Relaxed structures from a DFT study of these cases:
- MoCl5 adsorbed on amorphous MoO3 with 4.1 OH per nm² (a model of molybdenum's native oxide)
- the reaction MoCl5 → MoCl4* + Cl* on amorphous MoO3 with 4.1 OH per nm² (a model of molybdenum's native oxide)
- the reaction O-H* + MoCl5 → O-MoCl4* + HCl (with that O pulled off the surface) on amorphous MoO3 with 4.1 OH per nm² (a model of molybdenum's native oxide)

They can include metastable forms and reference structures, such as a clean host or a free molecule. Learned potentials proposed many of the starting structures, and made any amorphous part.

A slab (Cl5H6Mo25O75, net moment 1 μB), relaxed in r2SCAN+rVV10 with the first 43 atoms held:
111
Lattice="13 0 0 -6.5 11.2583 0 0 0 32.5" pbc="T T F"
O -2.15 4.494 6
O -0.95 9.185 7.228
O 8.567 1.091 7.396
Mo -2.117 4.834 7.626
O -1.539 6.527 7.747
O 6.435 5.624 7.984
O 9.152 5.327 8.115
O -0.499 4.086 8.322
O 10.257 3.019 8.43
O 5.812 8.746 8.506
O 2.169 2.164 8.592
O 3.189 4.625 8.637
Mo -1.074 8.255 8.609
O 0.763 7.199 8.722
Mo 8.962 1.84 8.828
O 2.924 8.847 8.979
O 7.749 3.328 9.081
Mo 7.602 5.463 9.164
O -2.623 8.65 9.317
O 4.824 2.537 9.488
Mo 2.947 3.269 9.6
O 0.022 9.267 9.84
O 9.829 0.616 9.915
O -0.38 1.605 9.936
O 7.693 7.056 9.885
Mo 1.635 8.255 9.87
Mo -0.29 3.282 9.985
O -5.095 9.765 10.029
O 7.378 1.193 10.089
Mo 6.277 8.704 10.109
O -2.503 11.09 10.23
Mo 6.331 2.698 10.397
O 1.331 3.843 10.587
O 6.424 4.612 10.554
O -1.199 6.78 10.633
O 5.244 7.024 10.683
O 5.21 9.742 10.908
Mo -3.538 9.984 10.949
O 9.081 5.018 10.977
O -1.529 3.874 11.064
O 2.178 7.141 11.236
O 3.85 4.557 11.278
O 2.118 9.838 11.312
O 3.047 2.052 11.452
Mo 9.027 0.25 11.622
O 9.082 2.45 11.711
Mo 4.913 5.756 11.889
O -2.718 8.583 11.97
O 5.97 2.436 12.052
Mo 9.68 4.043 12.274
Mo -1.507 7.234 12.259
O -4.081 10.898 12.349
O 7.053 8.296 12.411
O 10.32 0.192 12.675
O 7.539 0.503 12.839
O 0.159 7.747 12.772
O -2.124 5.741 12.931
O 0.859 2.044 12.997
Mo 2.776 1.695 13.137
O 6.103 5.075 13.09
O 3.922 6.676 13.074
Mo 1.966 7.104 13.212
O 11.132 3.103 13.477
O 4.565 0.741 13.611
O 8.631 4.403 13.62
O 3.325 3.099 13.876
O 1.498 5.643 13.9
Mo 6.3 1.168 13.988
Mo 7.015 8.372 14.149
Mo -0.497 2.278 14.224
O -1.916 8 14.432
O 2.237 8.275 14.435
O 6.634 2.836 14.609
O 7.068 6.687 14.82
O -4.55 9.138 14.771
O 5.611 9.255 14.763
O 11.979 0.724 14.886
O 2.147 0.759 14.89
Mo 6.76 4.756 14.913
H -2.257 10.731 14.889
H 2.871 9.54 15.002
O 6.586 0.22 15.339
O 3.311 10.35 15.419
O 0.094 3.253 15.483
H -0.778 4.764 15.82
O 5.335 4.831 15.765
O -2.474 10.381 15.778
O -1.531 5.372 15.987
Mo -2.441 8.381 16.03
O 8.03 4.637 16.221
Mo 4.884 10.571 16.276
O 10.242 2.952 16.384
O -3.554 6.816 16.416
Mo -4.38 11.052 16.408
O -6.124 10.693 16.635
Mo 9.927 4.617 16.721
H 8.528 6.98 16.714
H 10.676 1.636 17
O -1.1 8.18 16.993
O 10.953 0.714 17.332
O -3.816 9.312 17.351
O 4.798 9.324 17.484
O 2.484 0.902 17.601
H -4.512 8.809 17.827
Cl 3.908 6.649 17.887
Cl 7.065 7.21 18.251
O 9.99 4.752 18.386
Mo 4.983 8.15 19.192
Cl 6.324 9.862 19.872
Cl 3.095 9.125 19.988
Cl 5.204 6.846 21.01

A slab (Cl5H6Mo25O75, net moment 1 μB), relaxed in r2SCAN+rVV10 with the first 43 atoms held:
111
Lattice="13 0 0 -6.5 11.2583 0 0 0 32.5" pbc="T T F"
O -2.15 4.494 6
O -0.95 9.185 7.228
O 8.567 1.091 7.396
Mo -2.117 4.834 7.626
O -1.539 6.527 7.747
O 6.435 5.624 7.984
O 9.152 5.327 8.115
O -0.499 4.086 8.322
O 10.257 3.019 8.43
O 5.812 8.746 8.506
O 2.169 2.164 8.592
O 3.189 4.625 8.637
Mo -1.074 8.255 8.609
O 0.763 7.199 8.722
Mo 8.962 1.84 8.828
O 2.924 8.847 8.979
O 7.749 3.328 9.081
Mo 7.602 5.463 9.164
O -2.623 8.65 9.317
O 4.824 2.537 9.488
Mo 2.947 3.269 9.6
O 0.022 9.267 9.84
O 9.829 0.616 9.915
O -0.38 1.605 9.936
O 7.693 7.056 9.885
Mo 1.635 8.255 9.87
Mo -0.29 3.282 9.985
O -5.095 9.765 10.029
O 7.378 1.193 10.089
Mo 6.277 8.704 10.109
O -2.503 11.09 10.23
Mo 6.331 2.698 10.397
O 1.331 3.843 10.587
O 6.424 4.612 10.554
O -1.199 6.78 10.633
O 5.244 7.024 10.683
O 5.21 9.742 10.908
Mo -3.538 9.984 10.949
O 9.081 5.018 10.977
O -1.529 3.874 11.064
O 2.178 7.141 11.236
O 3.85 4.557 11.278
O 2.118 9.838 11.312
O 3.025 2.053 11.452
Mo 9.035 0.248 11.622
O 9.087 2.437 11.671
Mo 4.908 5.761 11.891
O -2.719 8.579 11.973
O 5.975 2.449 12.056
Mo 9.673 4.027 12.258
Mo -1.52 7.219 12.262
O -4.086 10.9 12.348
O 7.109 8.265 12.391
O 10.33 0.189 12.672
O 7.546 0.514 12.838
O 0.142 7.733 12.783
O -2.133 5.718 12.928
Mo 2.764 1.702 13.142
O 0.86 2.071 13.064
O 6.088 5.117 13.138
O 3.912 6.68 13.066
Mo 1.947 7.083 13.215
O 11.064 3.044 13.5
O 4.573 0.722 13.57
O 8.571 4.373 13.553
O 3.369 3.088 13.871
O 1.493 5.6 13.866
Mo 6.289 1.159 13.973
Mo 7.07 8.365 14.128
Mo -0.542 2.268 14.262
O -1.947 7.958 14.448
O 2.211 8.22 14.466
O 6.589 2.837 14.621
O 5.67 9.267 14.691
O -4.512 9.138 14.782
H -2.267 10.685 14.827
O 2.183 0.766 14.898
Mo 6.815 4.726 14.903
O 7.176 6.698 14.877
O 11.946 0.755 14.957
H 2.878 9.523 15.106
O 6.579 0.215 15.325
O 3.348 10.337 15.446
O -0.084 3.291 15.557
O -2.448 10.371 15.735
H -1.107 4.465 15.857
O 5.469 4.881 15.869
O -1.864 5.112 16.008
Mo -2.461 8.373 16.047
O 8.201 4.559 16.096
H 8.467 6.937 16.134
Mo 4.921 10.403 16.363
Mo -4.347 11.07 16.425
O -3.634 6.888 16.518
O -6.089 10.701 16.629
O -1.154 8.067 17.03
Mo 9.789 4.75 17.192
O 4.911 9.012 17.28
O 10.063 3.108 17.443
O -3.757 9.375 17.358
H 10.741 1.362 17.495
O 10.983 0.422 17.601
O 2.494 0.932 17.612
H -3.955 9.004 18.245
O -2.362 5.485 18.684
Cl 7.939 5.184 18.83
Cl -3.326 8.003 20.019
Mo -3.05 5.674 20.442
Cl 10.27 3.404 20.716
Cl -1.231 6.139 21.671
Cl 8.307 5.742 21.974

A slab (Cl5H6Mo25O75, net moment 0.5 μB), relaxed in r2SCAN+rVV10 with the first 43 atoms held:
111
Lattice="13 0 0 -6.5 11.2583 0 0 0 32.5" pbc="T T F"
O -2.15 4.494 6
O -0.95 9.185 7.228
O 8.567 1.091 7.396
Mo -2.117 4.834 7.626
O -1.539 6.527 7.747
O 6.435 5.624 7.984
O 9.152 5.327 8.115
O -0.499 4.086 8.322
O 10.257 3.019 8.43
O 5.812 8.746 8.506
O 2.169 2.164 8.592
O 3.189 4.625 8.637
Mo -1.074 8.255 8.609
O 0.763 7.199 8.722
Mo 8.962 1.84 8.828
O 2.924 8.847 8.979
O 7.749 3.328 9.081
Mo 7.602 5.463 9.164
O -2.623 8.65 9.317
O 4.824 2.537 9.488
Mo 2.947 3.269 9.6
O 0.022 9.267 9.84
O 9.829 0.616 9.915
O -0.38 1.605 9.936
O 7.693 7.056 9.885
Mo 1.635 8.255 9.87
Mo -0.29 3.282 9.985
O -5.095 9.765 10.029
O 7.378 1.193 10.089
Mo 6.277 8.704 10.109
O -2.503 11.09 10.23
Mo 6.331 2.698 10.397
O 1.331 3.843 10.587
O 6.424 4.612 10.554
O -1.199 6.78 10.633
O 5.244 7.024 10.683
O 5.21 9.742 10.908
Mo -3.538 9.984 10.949
O 9.081 5.018 10.977
O -1.529 3.874 11.064
O 2.178 7.141 11.236
O 3.85 4.557 11.278
O 2.118 9.838 11.312
O 3.028 2.056 11.454
Mo 9.04 0.246 11.625
O 9.096 2.439 11.676
Mo 4.903 5.764 11.888
O -2.722 8.576 11.969
O 5.978 2.451 12.057
Mo 9.679 4.029 12.26
Mo -1.521 7.22 12.262
O -4.084 10.9 12.346
O 7.111 8.262 12.39
O 10.336 0.184 12.673
O 7.556 0.519 12.839
O 0.141 7.741 12.781
O -2.128 5.716 12.93
Mo 2.771 1.706 13.146
O 0.866 2.075 13.069
O 6.083 5.115 13.139
O 3.911 6.68 13.066
Mo 1.945 7.095 13.216
O 11.072 3.047 13.515
O 4.575 0.731 13.579
O 8.576 4.377 13.557
O 3.37 3.097 13.872
O 1.492 5.617 13.879
Mo 6.298 1.159 13.98
Mo 7.083 8.361 14.127
Mo -0.53 2.27 14.275
O -1.959 7.958 14.433
O 2.218 8.239 14.458
O 6.608 2.829 14.628
O 5.679 9.252 14.7
O -4.503 9.144 14.769
H -2.252 10.706 14.831
O 2.182 0.757 14.889
Mo 6.814 4.736 14.877
O 7.213 6.692 14.879
O 11.97 0.753 14.972
H 2.893 9.539 15.116
O 6.586 0.203 15.325
O 3.37 10.345 15.459
O -0.057 3.284 15.572
O -2.435 10.382 15.736
O 5.497 4.876 15.879
H -1.052 4.469 15.972
Mo -2.443 8.381 16.04
O 8.263 4.531 16.099
O -1.831 5.09 16.097
H 8.502 6.927 16.097
Mo 4.946 10.387 16.375
Mo -4.327 11.07 16.423
O -3.617 6.901 16.528
O -6.061 10.66 16.642
O -1.104 8.095 16.984
Mo 9.748 4.714 17.191
O 4.908 8.994 17.286
O -3.698 9.395 17.38
H 10.82 1.354 17.515
O 10.119 3.11 17.536
O 11.027 0.407 17.622
O 2.499 0.951 17.597
H -4.232 8.899 18.05
O 8.365 5.056 18.611
Cl -2.063 5.818 18.977
Cl 7.77 7.82 19.438
Mo 8.526 5.689 20.283
Cl 9.252 3.67 21.095
Cl 6.538 5.462 21.278
Cl -3.247 6.82 21.821

A slab (Cl5H6Mo25O75, net moment 1 μB), relaxed in r2SCAN+rVV10 with the first 43 atoms held:
111
Lattice="13 0 0 -6.5 11.2583 0 0 0 32.5" pbc="T T F"
O -2.15 4.494 6
O -0.95 9.185 7.228
O 8.567 1.091 7.396
Mo -2.117 4.834 7.626
O -1.539 6.527 7.747
O 6.435 5.624 7.984
O 9.152 5.327 8.115
O -0.499 4.086 8.322
O 10.257 3.019 8.43
O 5.812 8.746 8.506
O 2.169 2.164 8.592
O 3.189 4.625 8.637
Mo -1.074 8.255 8.609
O 0.763 7.199 8.722
Mo 8.962 1.84 8.828
O 2.924 8.847 8.979
O 7.749 3.328 9.081
Mo 7.602 5.463 9.164
O -2.623 8.65 9.317
O 4.824 2.537 9.488
Mo 2.947 3.269 9.6
O 0.022 9.267 9.84
O 9.829 0.616 9.915
O -0.38 1.605 9.936
O 7.693 7.056 9.885
Mo 1.635 8.255 9.87
Mo -0.29 3.282 9.985
O -5.095 9.765 10.029
O 7.378 1.193 10.089
Mo 6.277 8.704 10.109
O -2.503 11.09 10.23
Mo 6.331 2.698 10.397
O 1.331 3.843 10.587
O 6.424 4.612 10.554
O -1.199 6.78 10.633
O 5.244 7.024 10.683
O 5.21 9.742 10.908
Mo -3.538 9.984 10.949
O 9.081 5.018 10.977
O -1.529 3.874 11.064
O 2.178 7.141 11.236
O 3.85 4.557 11.278
O 2.118 9.838 11.312
O 3.052 2.056 11.451
Mo 9.034 0.246 11.625
O 9.1 2.449 11.68
Mo 4.906 5.758 11.897
O -2.723 8.581 11.977
O 5.977 2.439 12.054
Mo 9.696 4.029 12.254
Mo -1.517 7.23 12.258
O -4.074 10.901 12.349
O 7.036 8.36 12.439
O 10.329 0.192 12.675
O 7.553 0.521 12.839
O 0.141 7.754 12.766
O -2.145 5.739 12.937
O 0.863 2.048 12.996
Mo 2.766 1.705 13.135
O 6.047 5.042 13.13
O 3.917 6.696 13.068
Mo 1.97 7.164 13.212
O 11.107 3.12 13.479
O 4.568 0.744 13.614
O 8.576 4.378 13.568
O 3.323 3.104 13.879
Mo 6.301 1.161 13.992
O 1.516 5.747 13.998
Mo -0.488 2.323 14.238
Mo 7.031 8.38 14.18
O 2.233 8.417 14.344
O -1.928 7.98 14.453
O 6.63 2.828 14.627
O 7.184 6.647 14.737
O -4.541 9.16 14.803
O 2.162 0.771 14.902
O 12.044 0.801 14.943
Mo 6.937 4.733 14.855
O 5.636 9.218 14.856
H -2.248 10.725 14.896
H 2.891 9.679 15.076
O 6.59 0.202 15.334
O 0.153 3.335 15.448
O 3.357 10.463 15.473
O -2.458 10.379 15.789
H -0.629 4.834 15.873
O 5.618 4.864 15.975
O 8.24 4.598 16.106
O -1.357 5.444 16.14
Mo -2.417 8.384 16.056
O 10.448 3.001 16.403
Mo 4.907 10.557 16.426
Mo -4.357 11.063 16.414
O -3.493 6.813 16.518
Cl 3.715 6.838 16.516
O -6.084 10.69 16.688
Mo 10.09 4.641 16.779
H 8.572 6.92 16.808
O -1.05 8.227 16.99
H 10.847 1.631 17.089
O -3.79 9.315 17.382
O 11.037 0.733 17.487
O 2.529 0.898 17.615
O 4.761 9.346 17.56
Cl 3.24 3.891 17.807
H -4.494 8.841 17.849
Mo 4.879 5.446 17.859
Cl 6.736 7.094 17.866
O 10.039 4.728 18.45
Cl 6.426 3.947 18.581
Cl 4.234 6.273 19.836

A slab (Cl5H6Mo25O75, net moment 1 μB), relaxed in r2SCAN+rVV10 with the first 43 atoms held:
111
Lattice="13 0 0 -6.5 11.2583 0 0 0 32.5" pbc="T T F"
O -2.15 4.494 6
O -0.95 9.185 7.228
O 8.567 1.091 7.396
Mo -2.117 4.834 7.626
O -1.539 6.527 7.747
O 6.435 5.624 7.984
O 9.152 5.327 8.115
O -0.499 4.086 8.322
O 10.257 3.019 8.43
O 5.812 8.746 8.506
O 2.169 2.164 8.592
O 3.189 4.625 8.637
Mo -1.074 8.255 8.609
O 0.763 7.199 8.722
Mo 8.962 1.84 8.828
O 2.924 8.847 8.979
O 7.749 3.328 9.081
Mo 7.602 5.463 9.164
O -2.623 8.65 9.317
O 4.824 2.537 9.488
Mo 2.947 3.269 9.6
O 0.022 9.267 9.84
O 9.829 0.616 9.915
O -0.38 1.605 9.936
O 7.693 7.056 9.885
Mo 1.635 8.255 9.87
Mo -0.29 3.282 9.985
O -5.095 9.765 10.029
O 7.378 1.193 10.089
Mo 6.277 8.704 10.109
O -2.503 11.09 10.23
Mo 6.331 2.698 10.397
O 1.331 3.843 10.587
O 6.424 4.612 10.554
O -1.199 6.78 10.633
O 5.244 7.024 10.683
O 5.21 9.742 10.908
Mo -3.538 9.984 10.949
O 9.081 5.018 10.977
O -1.529 3.874 11.064
O 2.178 7.141 11.236
O 3.85 4.557 11.278
O 2.118 9.838 11.312
O 3.04 2.055 11.451
Mo 9.03 0.25 11.624
O 9.082 2.448 11.695
Mo 4.906 5.759 11.886
O -2.712 8.585 11.974
O 5.974 2.446 12.056
Mo 9.677 4.037 12.271
Mo -1.512 7.227 12.26
O -4.079 10.902 12.348
O 7.131 8.281 12.369
O 10.332 0.195 12.665
O 7.547 0.518 12.847
O 0.153 7.741 12.774
O -2.127 5.73 12.932
O 0.857 2.057 13.023
Mo 2.759 1.7 13.137
O 6.089 5.069 13.103
O 3.919 6.671 13.071
Mo 1.95 7.08 13.214
O 11.085 3.082 13.512
O 4.577 0.741 13.602
O 8.609 4.395 13.6
O 3.34 3.091 13.877
O 1.487 5.598 13.862
Mo 6.299 1.183 13.986
Mo 7.083 8.374 14.107
Mo -0.514 2.285 14.253
O -1.913 7.968 14.437
O 2.211 8.212 14.471
O 6.608 2.863 14.622
O 5.679 9.279 14.66
O 7.108 6.689 14.802
O -4.495 9.137 14.757
O 2.154 0.751 14.883
Mo 6.763 4.775 14.89
H -2.246 10.737 14.871
O 11.985 0.772 14.957
H 2.864 9.545 15.06
O 6.592 0.248 15.345
O 3.346 10.364 15.368
O 0.036 3.3 15.512
O 5.382 4.891 15.806
O -2.447 10.393 15.765
H -0.856 4.629 15.869
Mo -2.412 8.393 16.033
O -1.581 5.285 16.071
O 8.1 4.622 16.188
Mo 4.904 10.397 16.313
Mo -4.363 11.05 16.405
O -3.536 6.856 16.454
O -6.089 10.633 16.635
O 10.231 2.969 16.767
Mo 9.876 4.631 16.836
H 8.634 7.035 16.964
O -1.06 8.187 16.984
H 10.777 1.377 17.253
O 4.821 9.023 17.25
O -3.749 9.346 17.368
O 10.984 0.453 17.521
O 2.467 0.914 17.596
H -4.405 8.851 17.907
O 9.769 5.024 18.527
Cl 7.325 7.245 18.509
Cl 7.163 4.233 19.552
Cl -2.805 7.479 19.971
Mo 8.624 5.857 20.152
Cl 9.805 4.544 21.566
Cl 7.432 6.784 21.809

A slab (Cl5H6Mo25O75), relaxed in r2SCAN+rVV10 with the first 43 atoms held:
111
Lattice="13 0 0 -6.5 11.2583 0 0 0 32.5" pbc="T T F"
O -2.151 4.494 6
O -0.95 9.185 7.229
O 8.567 1.091 7.396
Mo -2.117 4.834 7.626
O -1.539 6.527 7.747
O 6.435 5.624 7.984
O 9.152 5.327 8.115
O -0.499 4.087 8.322
O 10.257 3.019 8.43
O 5.813 8.746 8.506
O 2.169 2.164 8.592
O 3.189 4.625 8.637
Mo -1.074 8.255 8.609
O 0.763 7.199 8.722
Mo 8.963 1.84 8.828
O 2.924 8.847 8.979
O 7.749 3.328 9.081
Mo 7.602 5.463 9.164
O -2.623 8.65 9.317
O 4.824 2.537 9.488
Mo 2.947 3.269 9.6
O 0.022 9.267 9.84
O 9.829 0.616 9.915
O -0.38 1.605 9.937
O 7.693 7.056 9.885
Mo 1.635 8.255 9.87
Mo -0.291 3.282 9.985
O -5.095 9.765 10.029
O 7.378 1.193 10.089
Mo 6.277 8.704 10.109
O -2.503 11.09 10.23
Mo 6.331 2.698 10.397
O 1.331 3.843 10.587
O 6.424 4.612 10.554
O -1.199 6.78 10.633
O 5.244 7.024 10.683
O 5.21 9.742 10.908
Mo -3.538 9.984 10.949
O 9.081 5.018 10.977
O -1.529 3.874 11.064
O 2.178 7.141 11.236
O 3.85 4.557 11.278
O 2.118 9.838 11.312
O 3.077 2.055 11.422
Mo 9.043 0.235 11.625
O 9.135 2.432 11.709
Mo 4.887 5.769 11.893
O -2.682 8.602 11.96
O 5.986 2.446 12.056
Mo 9.675 4.045 12.278
Mo -1.518 7.212 12.264
O -4.056 10.91 12.359
O 7.157 8.362 12.451
O 10.331 0.135 12.731
O 7.584 0.532 12.816
O 0.155 7.644 12.818
O -2.144 5.71 12.915
Mo 2.86 1.717 13.109
O 0.941 2.036 13.064
O 6.114 5.139 13.05
O 3.827 6.595 13.112
Mo 1.845 6.684 13.179
O 1.316 5.092 13.257
O 11.167 3.087 13.51
O 4.598 0.758 13.579
O 8.607 4.374 13.611
O 3.403 3.135 13.826
Mo 6.343 1.199 13.993
Mo -0.443 2.304 14.25
Mo 6.923 8.485 14.166
O -2.039 7.935 14.405
O 5.406 9.41 14.431
O 2.672 9.621 14.46
O 6.593 2.847 14.634
H -2.229 10.63 14.687
O 7.021 6.78 14.816
O 1.88 7.272 14.795
H 2.346 8.733 14.822
O 12.071 0.706 14.888
Mo 6.698 4.822 14.901
O -4.711 9.273 14.887
O 2.283 0.837 14.982
Mo 3.973 10.717 15.105
O 9.474 0.996 15.185
O 6.594 0.208 15.321
O 0.084 3.264 15.544
O -2.38 10.322 15.605
O 5.255 4.89 15.714
H 9.665 1.758 15.825
H -0.94 4.752 15.918
Mo -2.488 8.345 16.022
O -1.708 5.343 16.051
O 7.975 4.697 16.25
H 8.363 7.048 16.298
Mo 2.577 0.075 16.544
O -3.698 6.938 16.538
O 10.082 2.937 16.696
O 4.135 10.316 16.706
Mo 9.773 4.622 16.882
O -1.13 8.075 16.939
O 6.409 8.324 16.995
O 3.489 1.17 17.395
O -3.597 9.533 17.39
Cl 0.589 0.174 17.581
Cl 3.705 7.18 17.776
H -4.146 9.154 18.128
O 9.805 4.904 18.534
Mo 5.802 7.801 18.466
Cl 6.274 5.62 18.886
Cl 7.845 8.278 19.642
Cl 4.876 9.419 19.76

A slab (Cl5H6Mo25O75, net moment 1 μB), relaxed in r2SCAN+rVV10 with the first 43 atoms held:
111
Lattice="13 0 0 -6.5 11.2583 0 0 0 32.5" pbc="T T F"
O -2.15 4.494 6
O -0.95 9.185 7.229
O 8.567 1.091 7.396
Mo -2.117 4.834 7.626
O -1.539 6.527 7.747
O 6.435 5.624 7.984
O 9.152 5.327 8.115
O -0.499 4.086 8.322
O 10.257 3.019 8.43
O 5.812 8.746 8.506
O 2.169 2.164 8.592
O 3.189 4.625 8.637
Mo -1.074 8.255 8.609
O 0.763 7.199 8.722
Mo 8.962 1.84 8.828
O 2.924 8.847 8.979
O 7.749 3.328 9.081
Mo 7.602 5.463 9.164
O -2.623 8.65 9.317
O 4.824 2.537 9.488
Mo 2.947 3.269 9.6
O 0.022 9.267 9.84
O 9.829 0.616 9.915
O -0.38 1.605 9.937
O 7.693 7.056 9.885
Mo 1.635 8.255 9.87
Mo -0.29 3.282 9.985
O -5.095 9.765 10.029
O 7.378 1.193 10.089
Mo 6.277 8.704 10.109
O -2.503 11.09 10.23
Mo 6.331 2.698 10.397
O 1.331 3.843 10.587
O 6.424 4.612 10.554
O -1.199 6.78 10.633
O 5.244 7.024 10.683
O 5.21 9.742 10.908
Mo -3.538 9.984 10.949
O 9.081 5.018 10.977
O -1.529 3.874 11.064
O 2.178 7.141 11.236
O 3.85 4.557 11.278
O 2.118 9.838 11.312
O 3.081 2.055 11.411
Mo 9.029 0.238 11.625
O 9.14 2.431 11.69
Mo 4.891 5.764 11.899
O -2.681 8.6 11.974
O 5.992 2.464 12.057
Mo 9.693 4.037 12.262
Mo -1.524 7.2 12.263
O -4.039 10.91 12.359
O 7.085 8.457 12.581
O 10.311 0.131 12.735
O 7.575 0.55 12.822
O 0.136 7.649 12.822
O -2.125 5.682 12.908
O 0.946 2.029 13.049
O 6.117 5.121 13.036
Mo 2.871 1.744 13.105
O 3.826 6.587 13.121
Mo 1.845 6.679 13.175
O 1.301 5.093 13.25
O 11.173 3.071 13.497
O 4.616 0.812 13.575
O 8.632 4.356 13.61
O 3.389 3.181 13.797
Mo 6.354 1.259 14.004
Mo -0.44 2.282 14.237
Mo 6.828 8.535 14.291
O -2.124 7.817 14.439
O 5.247 9.404 14.398
O 2.543 9.674 14.546
O 6.62 2.915 14.624
H -2.231 10.546 14.588
O 7.249 6.732 14.674
O 1.836 7.277 14.781
O 12.058 0.693 14.868
Mo 6.859 4.914 14.889
H 2.242 8.77 14.88
O 2.315 0.87 14.956
O -4.912 9.493 14.959
O 9.45 1.06 15.123
Mo 3.905 10.741 15.102
O 6.59 0.292 15.349
O 0.089 3.238 15.537
O -2.39 10.254 15.506
O 5.395 5.028 15.672
H 9.66 1.79 15.78
H -0.853 4.705 15.938
O -1.581 5.329 16.147
Mo -2.358 8.302 16.078
O 8.056 4.709 16.257
Mo 2.592 0.016 16.474
O 6.202 8.16 16.578
O 10.136 2.947 16.697
O 4.103 10.418 16.715
O -3.511 6.916 16.772
O -0.877 8.169 16.822
Mo 9.876 4.627 16.939
O 3.504 1.079 17.364
O -3.485 9.499 17.368
Cl 0.618 0.054 17.54
H -4.115 7.143 17.533
Cl 3.404 7.336 17.477
Mo 5.591 7.67 18.092
H -4.106 9.109 18.053
O 9.881 4.845 18.599
Cl 5.772 5.487 18.706
Cl 7.878 7.86 19.125
Cl 4.984 9.241 19.609

A slab (Cl4H5Mo25O75, net moment 1 μB), relaxed in r2SCAN+rVV10 with the first 43 atoms held:
109
Lattice="13 0 0 -6.5 11.2583 0 0 0 32.5" pbc="T T F"
O -2.151 4.494 6
O -0.95 9.185 7.229
O 8.567 1.091 7.396
Mo -2.117 4.834 7.626
O -1.539 6.527 7.747
O 6.435 5.624 7.984
O 9.152 5.327 8.115
O -0.499 4.087 8.322
O 10.257 3.019 8.43
O 5.813 8.746 8.506
O 2.169 2.164 8.592
O 3.189 4.625 8.637
Mo -1.074 8.255 8.609
O 0.763 7.199 8.722
Mo 8.963 1.84 8.828
O 2.924 8.847 8.979
O 7.749 3.328 9.081
Mo 7.602 5.463 9.164
O -2.623 8.65 9.317
O 4.824 2.537 9.488
Mo 2.947 3.269 9.6
O 0.022 9.267 9.84
O 9.829 0.616 9.915
O -0.38 1.605 9.937
O 7.693 7.056 9.885
Mo 1.635 8.255 9.87
Mo -0.291 3.282 9.985
O -5.095 9.765 10.029
O 7.378 1.193 10.089
Mo 6.277 8.704 10.109
O -2.503 11.09 10.23
Mo 6.331 2.698 10.397
O 1.331 3.843 10.587
O 6.424 4.612 10.554
O -1.199 6.78 10.633
O 5.244 7.024 10.683
O 5.21 9.742 10.908
Mo -3.538 9.984 10.949
O 9.081 5.018 10.977
O -1.529 3.874 11.064
O 2.178 7.141 11.236
O 3.85 4.557 11.278
O 2.118 9.838 11.312
O 3.044 2.052 11.452
Mo 9.045 0.245 11.621
O 9.14 2.449 11.693
Mo 4.902 5.766 11.896
O -2.71 8.579 11.976
O 5.981 2.433 12.054
Mo 9.694 4.051 12.263
Mo -1.502 7.231 12.261
O -4.085 10.907 12.34
O 7.161 8.278 12.394
O 10.355 0.172 12.649
O 0.157 7.757 12.747
O 7.599 0.544 12.855
O 0.867 2.129 12.99
O -2.104 5.724 12.954
Mo 2.843 1.712 13.147
O 6.111 5.146 13.071
O 3.895 6.685 13.094
Mo 1.971 7.1 13.214
O 11.152 2.994 13.537
O 4.553 0.763 13.609
O 8.634 4.354 13.608
O 3.35 3.147 13.851
O 1.457 5.643 13.878
Mo 6.328 1.167 13.998
Mo 7.158 8.319 14.131
Mo -0.463 2.186 14.206
O -1.862 8.076 14.446
O 2.174 8.279 14.452
O 12.056 0.591 14.697
O 6.617 2.788 14.655
O 5.671 9.118 14.739
O -4.469 9.194 14.737
O 7.337 6.664 14.812
O 2.088 0.838 14.862
Mo 6.782 4.767 14.901
H -2.264 10.897 14.865
H 2.77 9.537 14.954
O 6.578 0.148 15.309
O 3.316 10.336 15.3
O 0.001 3.093 15.688
O 5.368 4.936 15.747
O -2.476 10.537 15.756
H -0.745 3.668 16.123
Mo -2.29 8.544 16.054
Mo 4.897 10.366 16.149
O 8.089 4.53 16.321
Mo -4.395 11.099 16.379
O -1.99 4.338 16.472
O -3.188 6.975 16.629
O -6.101 10.602 16.562
O -0.867 8.491 16.923
Mo 9.625 5.181 17.066
O 11.143 0.579 17.255
O 4.751 9.131 17.302
O -3.725 9.422 17.352
O 2.354 0.968 17.585
H -4.414 8.845 17.738
H 11.53 0.575 18.145
Cl 7.034 7.377 18.139
Cl 3.992 6.39 18.344
O 9.564 4.978 18.732
Mo 5.122 8.055 19.401
Cl 6.293 10.059 19.72
Cl 3.19 9.155 19.896
O 5.477 7.325 20.837
